Relaxed point defects in NaSiSe2 (P2/c)

Each is one defect in a periodic cell, named by the atoms that it adds and removes. Nearby atoms may have rearranged, and its site needn't be the most stable one. Unless it was free, the lattice is the bulk crystal's, which may come from another functional.

One interstitial Se atom (Na16Se33Si16, charge -1, atomic moments summing to 0.6 μB), loosely relaxed in r2SCAN+rVV10:
65
Lattice="8.9544 -7.9511 -0.0135 -8.9544 -7.9511 0.0135 6.3134 0 -11.386" pbc="T T T"
Na 10.92 -11.708 -11.357
Se 8.649 -9.538 -11.381
Se -0.181 -6.038 -11.353
Na 6.755 -11.74 -11.318
Se 4.247 -10.002 -11.331
Se -0.317 -9.819 -11.343
Se 13.173 -9.643 -11.319
Na 6.129 -3.824 -11.332
Na 1.903 -11.736 -11.223
Se 11.185 -6.585 -11.146
Si -1.43 -7.803 -10.897
Si 7.239 -7.723 -10.869
Si 3.329 -14.151 -9.19
Si 3.629 -6.165 -9.082
Se 2.607 -4.235 -8.651
Se -2.004 -8.057 -8.631
Se 6.94 -8.079 -8.567
Se 2.544 -12.17 -8.452
Na 4.645 -10.179 -8.509
Se 2.384 -8.083 -8.534
Na 9.163 -5.954 -8.518
Na 0.166 -5.883 -8.48
Na 4.668 -2.097 -8.508
Se 6.688 -12.25 -8.399
Se 6.778 -4.24 -8.367
Se 11.239 -8.189 -8.319
Si 5.525 -14.162 -8.228
Si 5.708 -6.155 -8.02
Si 2.084 -7.792 -6.226
Si 10.996 -7.908 -6.077
Se -3.694 -6.227 -5.829
Se 5.277 -9.915 -5.726
Se 0.888 -9.723 -5.68
Se 5.364 -6.152 -5.716
Na 7.665 -4.068 -5.652
Na 3.174 -3.985 -5.657
Se 5.312 -2.016 -5.734
Na 3.142 -11.984 -5.612
Se 9.837 -9.899 -5.647
Se 0.999 -5.97 -5.632
Na -1.481 -4.151 -5.606
Se 0.993 -14.001 -5.508
Si 4.167 -8.094 -5.205
Si -4.79 -8.174 -5.134
Si 0.541 -9.674 -3.378
Si 0.556 -1.91 -3.352
Se -0.44 -11.605 -2.942
Se 8.363 -7.898 -2.939
Se 3.854 -7.733 -2.91
Se -0.611 -3.753 -2.893
Na -2.892 -10.049 -2.837
Na 6.081 -9.846 -2.813
Se -5.051 -7.903 -2.809
Se -0.774 -7.797 -2.833
Na 1.522 -5.751 -2.845
Na 1.617 -13.749 -2.718
Se 3.689 -11.556 -2.65
Se 3.713 -3.784 -2.668
Si 2.619 -9.633 -2.31
Si 2.641 -1.879 -2.283
Si 8.135 -7.961 -0.628
Si -1.11 -8.119 -0.524
Se -1.436 -13.764 -0.292
Se -2.368 -6.202 -0.002
Se 1.804 -5.812 -0.046

Na in place of one Si atom (Na17Se32Si15, charge +1), relaxed in r2SCAN+rVV10:
64
Lattice="8.9544 -7.9511 -0.0135 -8.9544 -7.9511 0.0135 6.3134 0 -11.386" pbc="T T T"
Na 6.371 -3.763 -11.364
Se 3.993 -2.078 -11.38
Se 4.394 -9.651 -11.302
Se 4.303 -6.006 -11.326
Na 1.773 -4.138 -11.321
Na 1.956 -11.079 -11.244
Se 9.136 -6.116 -11.128
Se 8.084 -13.789 -11
Si -1.877 -7.965 -10.674
Si 7.657 -7.864 -10.723
Si 11.256 -6.357 -9.963
Se 7.256 -12.489 -9.144
Si 3.761 -6.239 -9.043
Se 2.562 -12.396 -8.84
Na 4.972 -10.241 -8.594
Se 11.166 -8.201 -8.58
Se 2.543 -4.444 -8.62
Se -2.034 -8.42 -8.545
Se 2.606 -8.22 -8.497
Se 7.173 -8.092 -8.47
Na 4.562 -2.214 -8.545
Se 6.698 -4.236 -8.441
Na 5.063 -14.211 -8.348
Na 0.226 -6.476 -8.245
Na 8.998 -5.683 -8.169
Si 5.803 -6.217 -7.944
Si 2.31 -7.868 -6.18
Si 10.946 -7.702 -6.202
Na -1.489 -11.429 -5.802
Se 5.378 -10.129 -5.78
Se 9.824 -9.735 -5.767
Se -3.791 -9.697 -5.718
Se 0.998 -9.725 -5.679
Na -1.25 -4.526 -5.658
Se 0.822 -13.893 -5.556
Se 5.197 -13.835 -5.565
Na 3.038 -11.969 -5.597
Se 5.595 -6.258 -5.636
Na 3.248 -3.902 -5.638
Se 1.28 -6.035 -5.525
Si 4.401 -8.23 -5.21
Si -4.814 -7.799 -5.197
Si 0.593 -1.84 -3.452
Si 0.648 -9.657 -3.377
Se -0.61 -11.471 -3.078
Se -0.322 -3.818 -2.983
Na 6.125 -10.313 -2.913
Na -2.846 -9.56 -2.886
Se 4.091 -7.969 -2.883
Se 8.214 -7.944 -2.856
Na 1.404 -13.687 -2.794
Se -5.224 -7.661 -2.849
Se -0.395 -7.621 -2.759
Na 2.005 -5.732 -2.759
Se 3.622 -11.775 -2.666
Se 3.895 -3.546 -2.61
Si 2.653 -1.7 -2.4
Si 2.717 -9.782 -2.318
Si 7.75 -8.232 -0.58
Si -0.749 -7.871 -0.473
Na -0.187 -11.763 -0.289
Se 6.587 -6.224 -0.193
Se -6.731 -9.575 -0.101
Se 2.335 -9.835 -0.012

Na in place of one Si atom (Na17Se32Si15, charge +3), loosely relaxed in r2SCAN+rVV10:
64
Lattice="8.9544 -7.9511 -0.0135 -8.9544 -7.9511 0.0135 6.3134 0 -11.386" pbc="T T T"
Se 12.879 -6.187 -11.391
Na 1.758 -11.693 -11.283
Na 10.823 -11.602 -11.312
Se 4.245 -1.937 -11.287
Se 8.045 -10.252 -11.097
Si -1.588 -7.689 -10.853
Si 7.107 -8.166 -10.847
Si 3.581 -6.214 -9.429
Si 3.648 -14.165 -9.058
Se 2.235 -8.047 -8.81
Se 2.749 -4.299 -8.705
Se 2.5 -12.294 -8.637
Na 4.512 -10.198 -8.588
Se 6.876 -8.34 -8.583
Na 0.176 -5.684 -8.606
Se 6.843 -4.615 -8.593
Se 11.453 -8.176 -8.491
Se -1.871 -7.991 -8.542
Na 4.889 -2.198 -8.548
Na 9.232 -6.253 -8.369
Se 6.683 -12.125 -8.303
Si 5.611 -6.443 -8.343
Si 5.727 -14.111 -7.986
Si 2.235 -7.528 -6.578
Si 11.121 -7.84 -6.184
Na -0.962 -11.552 -6.091
Se 4.683 -7.057 -6.115
Se 5.569 -9.243 -5.855
Na 3.276 -12.037 -5.755
Se 5.386 -2.034 -5.771
Se 9.797 -9.705 -5.718
Se -3.528 -6.206 -5.659
Na -1.236 -4.241 -5.653
Se 1.096 -13.957 -5.568
Se 1.492 -9.546 -5.619
Se 1.191 -5.868 -5.639
Na 3.094 -3.715 -5.632
Si -4.692 -8.175 -5.155
Na 3.657 -8.6 -4.052
Si 0.627 -9.581 -3.35
Si 0.573 -1.719 -3.398
Se -0.335 -11.564 -3.276
Se -0.479 -3.664 -3.009
Na -2.87 -10.17 -2.949
Se -0.727 -7.743 -2.949
Na 1.794 -13.718 -2.846
Na 6.314 -9.904 -2.761
Se -4.963 -7.888 -2.84
Se 8.292 -7.74 -2.811
Na 1.532 -5.691 -2.808
Se 3.819 -11.28 -2.698
Se 3.638 -3.743 -2.644
Si 2.639 -1.769 -2.311
Si 2.422 -9.777 -1.829
Se 3.763 -7.903 -1.372
Si -1.214 -8.105 -0.684
Si 7.928 -8.037 -0.505
Se -2.341 -6.11 -0.313
Na -0.347 -12.135 -0.165
Se 2.126 -13.802 -0.057
Se -2.285 -9.917 -0.086
Se 2.322 -6.498 -0.061
Na -0.031 -3.884 -0.116
Se -6.751 -9.672 -0.001

Na in place of one Si atom (Na17Se32Si15, charge -1), relaxed in r2SCAN+rVV10:
64
Lattice="8.9544 -7.9511 -0.0135 -8.9544 -7.9511 0.0135 6.3134 0 -11.386" pbc="T T T"
Se 4.161 -9.96 -11.364
Se 13.06 -9.892 -11.367
Se 8.563 -9.704 -11.378
Si 7.302 -7.798 -10.907
Si -1.475 -8.031 -10.801
Si 4.01 -13.587 -9.097
Si 3.694 -6.155 -9.104
Se 2.473 -12.012 -8.798
Se -1.34 -8.679 -8.687
Se 2.619 -4.244 -8.735
Na 4.694 -10.101 -8.575
Se 2.462 -8.066 -8.554
Se 7.002 -8.098 -8.596
Na 0.159 -6.088 -8.631
Na 9.305 -6.003 -8.588
Na 4.93 -2.119 -8.584
Se 6.04 -12.775 -8.508
Se 6.861 -4.303 -8.459
Se 12.072 -7.698 -8.309
Si 5.762 -6.173 -8.028
Na -2.68 -7.19 -6.93
Si 2.046 -7.737 -6.265
Si 11.253 -7.567 -6.072
Na 7.246 -11.993 -5.872
Se 9.932 -9.536 -5.857
Na -1.374 -11.672 -5.772
Se 5.244 -9.806 -5.787
Se 0.871 -5.932 -5.767
Na 3.109 -3.836 -5.821
Se 1.008 -13.783 -5.657
Na 3.217 -11.913 -5.733
Se 0.928 -9.711 -5.683
Se -3.632 -9.636 -5.658
Se 5.369 -6.077 -5.73
Si 4.129 -7.994 -5.218
Si -4.696 -7.838 -4.794
Se -3.651 -5.873 -4.72
Si 0.549 -1.766 -3.542
Si 0.524 -9.691 -3.38
Se -0.63 -3.63 -3.236
Se -0.506 -11.627 -3.027
Na 1.439 -5.739 -2.95
Na 6.051 -9.83 -2.866
Se -0.782 -7.813 -2.861
Se 3.791 -7.708 -2.909
Se 3.678 -3.862 -2.943
Na 1.686 -13.722 -2.848
Na -2.931 -10.039 -2.836
Se 8.352 -7.793 -2.796
Se 3.664 -11.517 -2.742
Se -5.133 -8.022 -2.545
Si 2.573 -1.99 -2.431
Si 2.583 -9.643 -2.299
Si -1.082 -8.132 -0.555
Si 7.994 -8.131 -0.461
Na 4.436 -4.12 -0.186
Se 2.126 -2.094 -0.201
Na 0.008 -12 -0.059
Se 2.037 -5.969 -0.129
Na -4.515 -4.149 -0.081
Na -0.153 -3.998 -0.1
Se -2.284 -6.185 -0.032
Se -6.819 -6.101 -0.006
Se 6.767 -6.138 -0.033

Na in place of one Si atom (Na17Se32Si15, charge -3), relaxed in r2SCAN+rVV10:
64
Lattice="8.9544 -7.9511 -0.0135 -8.9544 -7.9511 0.0135 6.3134 0 -11.386" pbc="T T T"
Se 4.135 -2.009 -11.371
Na 6.312 -12.099 -11.204
Si 7.295 -7.852 -10.867
Si -1.484 -8.028 -10.825
Si 3.709 -6.158 -9.099
Si 3.904 -14.121 -8.944
Se 2.601 -12.211 -8.829
Se -1.482 -8.506 -8.664
Na 0.198 -5.851 -8.684
Se 2.669 -4.234 -8.742
Na 4.821 -10.306 -8.595
Se 6.971 -8.098 -8.56
Na 9.235 -5.91 -8.591
Na 4.801 -1.902 -8.592
Se 7.172 -11.817 -8.545
Se 2.489 -8.083 -8.545
Se 11.237 -8.09 -8.522
Se 6.813 -4.227 -8.45
Si 5.78 -6.151 -8.048
Na -2.648 -6.304 -7.478
Si 2.085 -7.741 -6.259
Si 11.065 -7.732 -6.256
Na 7.572 -11.687 -5.87
Na 3.147 -11.977 -5.834
Na -1.351 -11.73 -5.768
Se 5.236 -9.851 -5.776
Se -3.635 -9.665 -5.783
Na 3.178 -3.848 -5.833
Se 0.921 -13.895 -5.661
Se 0.918 -9.705 -5.699
Se 9.873 -9.707 -5.73
Se 5.377 -6.095 -5.737
Se 0.966 -5.929 -5.73
Si 4.155 -8.031 -5.213
Si -4.757 -7.852 -5.095
Se -3.7 -5.892 -4.972
Si 0.528 -9.691 -3.396
Si 0.532 -1.866 -3.434
Se -0.627 -3.74 -3.088
Se -0.54 -11.601 -3.014
Na 1.607 -13.727 -2.895
Na -2.961 -9.931 -2.905
Na 6.038 -9.911 -2.868
Se 3.825 -7.738 -2.899
Na 1.508 -5.759 -2.928
Se 3.717 -3.839 -2.918
Se 3.642 -11.551 -2.762
Se -5.214 -7.967 -2.79
Se 8.315 -7.883 -2.825
Se -0.75 -7.799 -2.843
Si 2.596 -1.97 -2.401
Si 2.582 -9.659 -2.305
Si 7.981 -8.161 -0.494
Si -1.09 -8.149 -0.535
Na 4.516 -4.257 -0.178
Se -6.791 -6.162 -0.121
Se 2.033 -6.016 -0.101
Se 2.257 -2.06 -0.142
Na 4.347 -12.016 -0.043
Se -2.205 -9.957 -0.002
Se 2.207 -9.765 -0.019
Se -2.272 -6.182 -0.029
Se 6.766 -6.244 -0.037
Na -0.087 -3.994 -0.037

Na in place of one Si atom (Na17Se32Si15, charge -2, atomic moments summing to 0.5 μB), loosely relaxed in r2SCAN+rVV10:
64
Lattice="8.9544 -7.9511 -0.0135 -8.9544 -7.9511 0.0135 6.3134 0 -11.386" pbc="T T T"
Se 13.078 -9.86 -11.371
Si -1.418 -8.044 -10.86
Si 7.318 -7.76 -10.912
Si 3.68 -6.142 -9.119
Si 4.382 -13.67 -8.977
Se 2.735 -12.104 -8.799
Se 2.614 -4.229 -8.752
Se -1.378 -8.633 -8.727
Na 0.116 -5.978 -8.698
Na 4.784 -10.102 -8.591
Se 2.461 -8.067 -8.579
Se 7.015 -8.054 -8.604
Na 9.4 -5.931 -8.609
Na 4.831 -1.966 -8.58
Se 6.424 -12.51 -8.53
Se 6.832 -4.247 -8.459
Se 11.556 -7.991 -8.41
Si 5.759 -6.14 -8.065
Na -2.407 -7.061 -6.831
Si 2.027 -7.731 -6.297
Si 11.062 -7.738 -6.228
Na 3.133 -3.801 -5.852
Na 3.063 -11.94 -5.844
Na 7.3 -11.856 -5.845
Se 5.181 -9.824 -5.779
Se 9.801 -9.714 -5.776
Se 5.335 -6.076 -5.765
Se 0.854 -5.93 -5.79
Na -1.368 -11.811 -5.75
Se 0.87 -9.688 -5.715
Se -3.599 -9.599 -5.738
Se 9.841 -5.951 -5.687
Si 4.102 -7.994 -5.235
Si -4.835 -7.866 -4.979
Se -3.861 -5.851 -4.897
Si 0.497 -1.881 -3.476
Si 0.506 -9.674 -3.406
Se -0.699 -3.729 -3.109
Se -0.523 -11.602 -3.023
Na 1.451 -5.729 -2.963
Se 3.716 -3.882 -2.962
Na 1.655 -13.752 -2.92
Na -2.953 -9.965 -2.884
Na 6.023 -9.831 -2.853
Se -0.774 -7.778 -2.876
Se 3.779 -7.696 -2.925
Se 3.628 -11.513 -2.761
Se 8.345 -7.861 -2.824
Se -5.207 -8.034 -2.695
Si 2.571 -2.032 -2.439
Si 2.567 -9.629 -2.325
Si -1.068 -8.1 -0.564
Si 8.042 -8.119 -0.49
Na 4.58 -4.239 -0.186
Se 2.238 -2.106 -0.186
Se -6.735 -6.14 -0.1
Se 2.045 -5.925 -0.133
Na -4.5 -4.07 -0.091
Na -0.134 -3.951 -0.056
Se -1.987 -14.059 0.002
Na 0.116 -11.969 -0.042
Se -2.124 -9.933 0.002
Se 2.261 -9.668 -0.018
Se -2.283 -6.162 -0.045

Na in place of one Se atom (Na17Se31Si16, charge +1), relaxed in r2SCAN+rVV10:
64
Lattice="8.9544 -7.9511 -0.0135 -8.9544 -7.9511 0.0135 6.3134 0 -11.386" pbc="T T T"
Na 1.82 -11.863 -11.351
Na 6.284 -11.909 -11.36
Se 12.967 -6.156 -11.379
Na 6.316 -3.999 -11.375
Se 4.17 -9.934 -11.325
Se -0.426 -9.726 -11.337
Se 4.158 -1.972 -11.266
Si 7.374 -7.854 -10.96
Si -1.616 -7.767 -10.82
Si 3.67 -6.174 -9.151
Si 3.666 -14.128 -9.062
Se 2.629 -4.249 -8.763
Se 2.597 -12.217 -8.638
Se 2.432 -8.079 -8.569
Se 6.954 -8.118 -8.622
Na 9.205 -5.961 -8.619
Na 4.67 -10.106 -8.491
Se 11.389 -8.119 -8.52
Se -1.933 -8.044 -8.501
Na 0.254 -5.869 -8.518
Na 4.768 -2.197 -8.511
Se 6.856 -4.273 -8.44
Se 6.776 -12.151 -8.231
Si 5.733 -6.155 -8.08
Si 5.728 -14.105 -7.981
Si 11.033 -7.873 -6.219
Si 2.208 -7.84 -6.22
Se 5.332 -6.221 -5.79
Na 2.96 -11.939 -5.733
Se 9.809 -9.824 -5.682
Se 0.849 -9.722 -5.746
Na 7.586 -7.952 -5.693
Se -3.719 -6.142 -5.675
Se 9.847 -6.081 -5.663
Se 1.145 -5.986 -5.663
Na 3.194 -3.992 -5.727
Na 7.563 -3.914 -5.717
Se 5.278 -1.964 -5.728
Na -1.288 -4.584 -5.502
Si 4.315 -8.408 -5.325
Si -4.811 -8.133 -5.126
Si 0.532 -9.741 -3.437
Si 0.537 -1.818 -3.328
Se -0.522 -11.655 -3.008
Se 3.848 -7.826 -3.009
Se 3.734 -11.591 -2.91
Se -0.732 -7.832 -2.867
Na 1.568 -5.791 -2.868
Se -0.607 -3.674 -2.931
Na 1.606 -13.683 -2.84
Na -2.902 -9.983 -2.822
Se -5.127 -7.821 -2.827
Se 8.29 -7.814 -2.767
Na 6.019 -9.867 -2.685
Se 3.658 -3.695 -2.691
Si 2.625 -9.705 -2.407
Si 2.606 -1.791 -2.265
Si -1.05 -8.129 -0.559
Si 7.879 -8.098 -0.444
Se 2.27 -9.791 -0.088
Se -2.23 -6.17 -0.064
Se 2.166 -6.03 -0.087
Na -4.478 -4.086 -0.132
Se 2.09 -13.882 -0.022

Na in place of one Se atom (Na17Se31Si16, charge +3), relaxed in r2SCAN+rVV10:
64
Lattice="8.9544 -7.9511 -0.0135 -8.9544 -7.9511 0.0135 6.3134 0 -11.386" pbc="T T T"
Se 13.002 -6.169 -11.375
Se 8.445 -6.019 -11.351
Se -0.386 -9.748 -11.341
Na 6.313 -3.949 -11.343
Se 4.152 -1.976 -11.243
Si 7.336 -7.859 -10.952
Si -1.584 -7.787 -10.844
Si 3.62 -6.183 -9.168
Si 3.7 -14.141 -9.058
Na 4.712 -10.248 -8.673
Se 2.379 -8.192 -8.737
Na 0.198 -5.857 -8.729
Se 2.57 -4.294 -8.694
Se 2.612 -12.233 -8.649
Se 6.871 -8.17 -8.614
Na 9.23 -5.984 -8.565
Se 11.422 -8.127 -8.508
Se -1.876 -8.031 -8.509
Na 4.792 -2.167 -8.504
Se 6.825 -4.327 -8.394
Se 6.841 -12.162 -8.195
Si 5.69 -6.197 -8.119
Si 5.76 -14.11 -7.959
Si 2.052 -8.168 -6.487
Si 11.082 -7.885 -6.21
Na 2.96 -12.076 -5.768
Se 0.722 -9.864 -5.802
Se 9.871 -9.853 -5.67
Se -3.549 -9.839 -5.736
Na 7.696 -8.001 -5.742
Se 5.427 -6.226 -5.741
Se 9.844 -6.115 -5.662
Na 7.487 -3.979 -5.659
Na 3.309 -3.785 -5.734
Se -3.66 -6.114 -5.647
Se 1.57 -6.145 -5.506
Na -1.138 -4.623 -5.505
Si -4.752 -8.11 -5.115
Si 3.584 -7.379 -5.02
Si 0.485 -9.712 -3.445
Si 0.56 -1.822 -3.319
Se -0.502 -11.644 -3.007
Se 3.752 -11.488 -2.983
Na 1.636 -13.693 -2.884
Na -2.927 -10.011 -2.855
Se -0.752 -7.803 -2.893
Se -0.598 -3.684 -2.936
Se -5.09 -7.834 -2.819
Se 8.286 -7.832 -2.777
Se 3.855 -7.72 -2.792
Se 3.65 -3.73 -2.734
Na 6.078 -9.887 -2.624
Na 1.469 -5.7 -2.643
Si 2.571 -9.69 -2.405
Si 2.633 -1.802 -2.27
Si -1.082 -8.122 -0.572
Si 7.899 -8.117 -0.444
Se 2.098 -13.898 -0.099
Na 4.465 -11.988 -0.148
Se 2.235 -9.797 -0.101
Se -2.259 -6.154 -0.061
Na -0.038 -11.948 0
Se -2.175 -9.941 -0.025
Na 4.474 -4.012 -0.015

Na in place of one Se atom (Na17Se31Si16, charge -1), loosely relaxed in r2SCAN+rVV10:
64
Lattice="8.9544 -7.9511 -0.0135 -8.9544 -7.9511 0.0135 6.3134 0 -11.386" pbc="T T T"
Se 4.171 -13.97 -11.356
Se 8.456 -13.853 -11.351
Se 4.183 -9.934 -11.361
Na 10.803 -4.062 -11.362
Na 6.348 -11.886 -11.319
Se 4.23 -1.935 -11.295
Se -0.277 -9.635 -11.12
Si 7.364 -7.844 -10.999
Si -1.585 -7.733 -10.724
Si 3.692 -6.176 -9.196
Si 3.63 -14.144 -9.067
Se 2.648 -4.269 -8.801
Se 6.912 -8.126 -8.687
Se 2.558 -12.184 -8.634
Se 2.455 -8.086 -8.595
Se 11.502 -8.026 -8.56
Na 4.63 -10.155 -8.503
Na 9.31 -6.156 -8.509
Na 0.238 -5.82 -8.482
Na 4.691 -2.08 -8.501
Se -1.938 -7.977 -8.422
Se 6.908 -4.287 -8.446
Se 6.741 -12.136 -8.165
Si 5.748 -6.145 -8.129
Si 5.638 -14.072 -7.933
Se 9.595 -10.09 -6.72
Si 2.223 -7.886 -6.247
Na 2.801 -12.24 -5.765
Se 0.875 -9.785 -5.785
Na 7.482 -8.262 -5.751
Se 5.307 -6.228 -5.846
Na 2.973 -3.875 -5.803
Se 1.121 -6.062 -5.663
Na 7.546 -4.118 -5.66
Se 5.223 -2.053 -5.709
Se 9.695 -6.387 -5.563
Se -3.886 -6.276 -5.647
Na -1.126 -4.254 -5.571
Si 10.523 -8.517 -5.433
Si 4.338 -8.411 -5.339
Si -5.016 -8.296 -5.091
Si 0.56 -9.731 -3.479
Si 0.739 -1.413 -3.295
Se -0.396 -3.357 -3.058
Se -0.464 -11.638 -2.99
Se 3.855 -7.792 -3.036
Se 3.782 -11.547 -2.95
Na -2.91 -10.018 -2.866
Se -0.716 -7.832 -2.915
Na 1.543 -5.677 -2.887
Na 1.687 -13.696 -2.808
Na 6.109 -9.797 -2.677
Se -4.94 -7.79 -2.741
Se 8.271 -7.589 -2.669
Se 3.599 -3.599 -2.606
Si 2.646 -9.679 -2.442
Si 2.671 -1.636 -2.055
Si -1.045 -8.132 -0.609
Si 7.924 -8.016 -0.412
Na 4.509 -11.949 -0.147
Se 2.298 -9.763 -0.124
Se -2.206 -6.162 -0.114
Se 2.142 -6.011 -0.11
Na 0.093 -3.867 -0.051

Na in place of one Se atom (Na17Se31Si16, charge -3), loosely relaxed in r2SCAN+rVV10:
64
Lattice="8.9544 -7.9511 -0.0135 -8.9544 -7.9511 0.0135 6.3134 0 -11.386" pbc="T T T"
Se 8.232 -9.712 -11.368
Se 8.392 -5.983 -11.378
Se 8.362 -1.884 -11.377
Se 8.195 -13.864 -11.334
Na 1.792 -11.599 -11.286
Se 3.963 -9.597 -11.265
Si 4.696 -7.463 -11.094
Si -1.711 -7.85 -10.874
Si 7.077 -7.688 -10.828
Si 3.667 -14.275 -9.27
Si 3.841 -6.575 -9.004
Se 2.755 -4.606 -8.764
Se 2.706 -12.319 -8.724
Se 11.231 -8.101 -8.656
Se -1.992 -8.321 -8.64
Na 4.768 -10.24 -8.534
Na 0.167 -6.095 -8.457
Na 9.19 -5.932 -8.528
Na 4.581 -2.26 -8.549
Se 2.425 -8.327 -8.363
Se 7.145 -8.176 -8.45
Se 6.707 -4.413 -8.324
Se 6.621 -12.532 -8.095
Si 5.544 -14.528 -7.916
Si 5.79 -6.375 -7.77
Si 11.393 -7.547 -6.327
Na 7.898 -11.012 -6.13
Si 2.125 -7.861 -6.121
Na -1.434 -11.431 -5.779
Se -3.631 -9.606 -5.813
Se 1.024 -13.894 -5.678
Na 3.21 -12.033 -5.66
Se 5.236 -9.977 -5.684
Se 1.073 -9.893 -5.682
Si -4.197 -7.349 -5.728
Se 1.372 -1.64 -5.682
Se 1.061 -5.997 -5.634
Na 3.347 -3.947 -5.643
Se 5.541 -6.268 -5.453
Si 4.19 -8.126 -5.051
Na -2.315 -6.123 -3.864
Si 0.522 -9.815 -3.402
Si 0.687 -1.732 -3.447
Se -0.483 -3.626 -3.294
Se -0.625 -11.711 -3.039
Se 8.252 -7.845 -2.92
Na 1.573 -13.794 -2.842
Na 6.047 -10.05 -2.834
Na -2.912 -9.684 -2.844
Se -0.46 -7.953 -2.775
Na 1.559 -5.795 -2.797
Se 3.829 -7.913 -2.749
Se -5.205 -7.81 -2.73
Se 3.729 -3.672 -2.661
Se 3.672 -11.71 -2.598
Si 2.522 -9.831 -2.252
Si 2.678 -1.714 -2.261
Se -2.224 -5.757 -1.015
Si 7.841 -8.119 -0.617
Se 6.562 -6.197 -0.219
Na -0.297 -11.832 -0.053
Na -4.514 -4.506 0.002
Na -0.106 -4.031 -0.037
Se -2.207 -1.993 -0.022

Na in place of one Se atom (Na17Se31Si16, charge -2, atomic moments summing to 0.5 μB), loosely relaxed in r2SCAN+rVV10:
64
Lattice="8.9544 -7.9511 -0.0135 -8.9544 -7.9511 0.0135 6.3134 0 -11.386" pbc="T T T"
Se 3.95 -9.596 -11.257
Se 8.132 -13.756 -11.221
Na 1.796 -11.678 -11.245
Si 4.667 -7.439 -11.146
Si 7.053 -7.665 -10.872
Si -1.699 -7.795 -10.811
Si 3.715 -14.273 -9.11
Si 3.83 -6.558 -9.047
Se 2.761 -4.585 -8.794
Se 2.727 -12.325 -8.632
Se -1.975 -8.348 -8.572
Se 11.268 -8.131 -8.627
Na 9.195 -5.973 -8.552
Na 4.637 -2.343 -8.579
Na 4.76 -10.242 -8.517
Se 7.115 -8.182 -8.487
Se 2.408 -8.299 -8.391
Na 0.179 -6.003 -8.427
Se 6.735 -4.437 -8.37
Si 5.775 -6.373 -7.804
Si 5.553 -14.634 -7.679
Se 6.633 -12.675 -7.502
Si 11.28 -7.671 -6.306
Si 2.111 -7.845 -6.152
Na 7.76 -10.5 -6.146
Na -1.344 -11.662 -5.807
Se 5.335 -1.896 -5.806
Se 5.118 -9.992 -5.651
Se 0.999 -9.845 -5.741
Na 3.364 -4.061 -5.652
Se 0.999 -13.973 -5.637
Na 3.072 -11.985 -5.622
Si -4.366 -7.73 -5.602
Se 1.098 -5.952 -5.648
Se 1.37 -1.75 -5.65
Se 5.538 -6.28 -5.481
Si 4.149 -8.099 -5.05
Na -1.716 -6.055 -4.664
Si 0.501 -9.786 -3.458
Si 0.663 -1.711 -3.411
Se -0.514 -3.583 -3.25
Se -0.607 -11.715 -3.089
Se -0.543 -7.947 -2.853
Se 8.264 -7.803 -2.865
Se -5.128 -7.747 -2.935
Na 1.568 -13.757 -2.77
Na 6.002 -10.04 -2.798
Na -2.862 -9.723 -2.804
Se 3.805 -7.872 -2.754
Na 1.519 -5.8 -2.797
Se 3.631 -11.684 -2.603
Se 3.727 -3.634 -2.641
Si 2.492 -9.796 -2.286
Si 2.702 -1.667 -2.316
Se -2.248 -5.792 -1.133
Si 7.864 -8.11 -0.555
Na -0.326 -11.723 -0.218
Se 6.642 -6.169 -0.053
Na -0.111 -4.019 -0.114
Se -6.76 -9.674 0.001
Se 1.889 -9.682 -0.023
Se 2.072 -5.964 -0.012
Na -4.491 -4.531 -0.037
Se -2.194 -1.981 0.001

Si in place of one Na atom (Na15Se32Si17, charge +1), relaxed in r2SCAN+rVV10:
64
Lattice="8.9544 -7.9511 -0.0135 -8.9544 -7.9511 0.0135 6.3134 0 -11.386" pbc="T T T"
Se -0.391 -9.701 -11.354
Se 4.075 -6.197 -11.373
Se 13.008 -6.123 -11.386
Na 6.34 -3.98 -11.376
Na 1.831 -11.859 -11.347
Se 4.233 -9.947 -11.255
Se 4.192 -1.951 -11.292
Si 7.399 -7.819 -10.867
Si -1.592 -7.752 -10.846
Si 3.716 -14.119 -9.08
Si 3.707 -6.222 -9.073
Se 2.645 -4.311 -8.669
Se 2.775 -12.104 -8.615
Se 7.019 -8.161 -8.564
Si 4.749 -10.283 -8.502
Se 2.458 -8.156 -8.514
Se -1.892 -8.019 -8.517
Se 11.357 -8.022 -8.529
Na 0.262 -5.913 -8.544
Na 9.214 -5.911 -8.512
Na 4.739 -2.195 -8.527
Se 6.697 -12.107 -8.427
Se 6.834 -4.315 -8.393
Si 5.745 -14.119 -7.969
Si 5.773 -6.229 -8.004
Si 2.066 -7.82 -6.215
Si 11.046 -7.763 -6.201
Se 5.208 -9.986 -5.829
Se 5.272 -1.948 -5.756
Se 0.858 -9.752 -5.689
Se 9.855 -9.718 -5.694
Se 5.422 -6.234 -5.702
Se -3.555 -6.12 -5.664
Se 0.987 -5.987 -5.653
Na -1.308 -3.959 -5.679
Na 3.155 -3.993 -5.681
Na 7.574 -3.964 -5.676
Se 0.975 -13.903 -5.635
Na 3.077 -11.935 -5.611
Si -4.77 -8.08 -5.162
Si 4.149 -8.12 -5.206
Si 0.528 -9.732 -3.377
Si 0.539 -1.749 -3.37
Se -0.549 -11.633 -2.964
Se -0.523 -3.663 -2.974
Na -2.916 -9.943 -2.854
Se -5.09 -7.785 -2.851
Se 3.881 -7.841 -2.892
Na 1.57 -13.717 -2.836
Na 6.067 -9.949 -2.793
Se -0.728 -7.822 -2.813
Se 8.235 -7.789 -2.812
Na 1.577 -5.766 -2.84
Se 3.693 -11.644 -2.725
Se 3.67 -3.659 -2.685
Si 2.612 -9.742 -2.32
Si 2.607 -1.745 -2.294
Si -0.999 -8.107 -0.497
Si 7.914 -8.08 -0.5
Na 0.026 -11.911 -0.058
Se 2.144 -13.878 -0.029
Se 2.277 -9.762 -0.011
Se 2.195 -5.999 -0.03
Na -4.435 -3.982 0
